Relaxed crystal structures

SrRuSb (P4/nmm), relaxed in r2SCAN+rVV10:
{"group": "P4/nmm", "origin": 2, "cell": {"a": 4.522, "c": 7.319}, "sites": [["Ru", "2a", 0.75, 0.25, 0], ["Sr", "2c", 0.25, 0.25, 0.6843], ["Sb", "2c", 0.25, 0.25, 0.1892]]}

SrYSb (P4/nmm), relaxed in r2SCAN+rVV10:
{"group": "P4/nmm", "origin": 2, "cell": {"a": 4.735, "c": 8.776}, "sites": [["Y", "2a", 0.75, 0.25, 0], ["Sr", "2c", 0.25, 0.25, 0.6482], ["Sb", "2c", 0.25, 0.25, 0.2546]]}

SrLa3Sb2 (P4/nmm), relaxed in r2SCAN+rVV10:
{"group": "P4/nmm", "origin": 2, "cell": {"a": 4.687, "c": 18.298}, "sites": [["La", "4f", 0.75, 0.25, 0.2507], ["La", "2c", 0.25, 0.25, 0.5694], ["Sr", "2c", 0.25, 0.25, 0.9281], ["Sb", "2c", 0.25, 0.25, 0.1151], ["Sb", "2c", 0.25, 0.25, 0.3864]]}

SrTh3Sb2 (P4/nmm), relaxed in r2SCAN+rVV10:
{"group": "P4/nmm", "origin": 2, "cell": {"a": 4.629, "c": 17.754}, "sites": [["Th", "4f", 0.75, 0.25, 0.2571], ["Th", "2c", 0.25, 0.25, 0.5758], ["Sr", "2c", 0.25, 0.25, 0.9241], ["Sb", "2c", 0.25, 0.25, 0.1185], ["Sb", "2c", 0.25, 0.25, 0.3934]]}

SrTh5Sb3 (I4/mmm), relaxed in r2SCAN+rVV10:
{"group": "I4/mmm", "cell": {"a": 4.612, "c": 52.835}, "sites": [["Th", "4c", 0, 0.5, 0], ["Th", "8g", 0, 0.5, 0.1636], ["Th", "4e", 0, 0, 0.1071], ["Th", "4e", 0, 0, 0.4437], ["Sr", "4e", 0, 0, 0.2245], ["Sb", "4e", 0, 0, 0.046], ["Sb", "4e", 0, 0, 0.3823], ["Sb", "4e", 0, 0, 0.2898]]}

SrZrSb (I4/mmm), relaxed in r2SCAN+rVV10:
{"group": "I4/mmm", "cell": {"a": 4.467, "c": 17.581}, "sites": [["Zr", "4c", 0, 0.5, 0], ["Sr", "4e", 0, 0, 0.3265], ["Sb", "4e", 0, 0, 0.1202]]}

SrTh5Sb3 (Pm), relaxed in r2SCAN+rVV10:
{"group": "Pm", "cell": {"a": 8.669, "b": 4.331, "c": 8.711, "beta": 119.74}, "sites": [["Sr", "1a", 0, 0, 0], ["Th", "1a", 0.1769, 0, 0.5817], ["Th", "1a", 0.5998, 0, 0.4088], ["Th", "1b", 0.34, 0.5, 0.9762], ["Th", "1b", 0.5596, 0.5, 0.7331], ["Th", "1b", 0.8868, 0.5, 0.2979], ["Sb", "1a", 0.6297, 0, 0.034], ["Sb", "1b", 0.2756, 0.5, 0.3191], ["Sb", "1b", 0.9167, 0.5, 0.675]]}
